Relaxed structures: Fm-3m HgF2(110) on F-43m ZnSe(110)

1 cell of HgF2(110) on 1 of ZnSe(110), with [1-10] along [1-10]; the film is strained by +1.9% and +1.9% in the plane and −2.4% along its normal. The learned potential PET-MAD placed the film on the substrate, for up to three pairs of terminations. DFT then relaxed up to 6 Å on each side of the interface, with the rest of the substrate held and the rest of the film rigid, and the same atoms of each slab alone.

The interface (24 F, 12 Hg, 10 Se and 10 Zn atoms), relaxed in r2SCAN+rVV10:
56
Lattice="3.9914 0 0 0 5.6447 0 0 0 56" pbc="T T F"
Se 3.988 4.357 7.352
Zn 1.991 3.236 7.984
Zn 0.001 5.633 9.421
Se 1.995 1.408 9.522
Zn 1.997 2.833 11.52
Se 0.001 4.252 11.477
Zn 0 0 13.49
Se 1.996 1.411 13.49
Zn 1.996 2.822 15.486
Se 0 4.234 15.486
Zn 0 0 17.481
Se 1.996 1.411 17.481
Zn 1.996 2.822 19.477
Se 0 4.234 19.477
Se 1.997 1.39 21.443
Zn 0.001 5.616 21.514
Zn 1.997 2.886 23.358
Se 0.001 4.254 23.539
Se 1.998 1.308 25.26
Zn 0.002 5.637 25.748
F 0.002 4.15 26.981
Hg 1.998 2.607 27.37
F 0.002 1.024 27.626
F 1.998 3.856 29.136
Hg 0.003 5.34 29.362
F 1.999 1.068 29.467
F 0.003 3.924 31.124
Hg 1.999 2.465 31.246
F 0.003 1.11 31.339
F 1.999 1.031 33.133
F 1.999 3.854 33.133
Hg 0.004 5.265 33.133
F 0.004 1.031 35.044
Hg 1.999 2.442 35.044
F 0.004 3.854 35.044
F 1.999 1.031 36.956
F 1.999 3.854 36.956
Hg 0.004 5.265 36.956
F 0.004 1.031 38.868
Hg 1.999 2.442 38.868
F 0.004 3.854 38.868
F 1.999 1.031 40.779
F 1.999 3.854 40.779
Hg 0.004 5.265 40.779
F 0.004 1.031 42.691
Hg 1.999 2.442 42.691
F 0.004 3.854 42.691
F 2.094 1.009 44.596
F 1.906 3.867 44.591
Hg 0.005 5.262 44.596
F 0.219 1.095 46.5
F 3.777 3.787 46.5
Hg 1.998 2.439 46.581
Hg 0 5.26 48.465
F 2.426 0.943 48.582
F 1.572 3.935 48.579

The strained slab of Fm-3m HgF2(110) alone (24 F and 12 Hg atoms), relaxed in r2SCAN+rVV10:
36
Lattice="3.9914 0 0 0 5.6447 0 0 0 34.56" pbc="T T F"
F 0.43 1.123 6.655
F 3.565 3.76 6.658
Hg 1.998 2.442 6.771
Hg 0.004 5.266 8.642
F 2.213 0.973 8.702
F 1.782 3.911 8.703
F 0.099 1.052 10.597
Hg 2 2.446 10.61
F 3.899 3.842 10.597
F 2.001 1.035 12.503
F 2.001 3.858 12.503
Hg 0.005 5.269 12.503
F 0.005 1.035 14.415
Hg 2.001 2.446 14.415
F 0.005 3.858 14.415
F 2.001 1.035 16.326
F 2.001 3.858 16.326
Hg 0.005 5.269 16.326
F 0.005 1.035 18.238
Hg 2.001 2.446 18.238
F 0.005 3.858 18.238
F 2.001 1.035 20.15
F 2.001 3.858 20.15
Hg 0.005 5.269 20.15
F 0.005 1.035 22.061
Hg 2.001 2.446 22.061
F 0.005 3.858 22.061
F 2.095 1.013 23.967
F 1.908 3.871 23.962
Hg 0.007 5.266 23.966
F 0.221 1.099 25.871
F 3.778 3.791 25.87
Hg 2 2.443 25.952
Hg 0.002 5.264 27.836
F 1.573 3.939 27.95
F 2.428 0.947 27.953
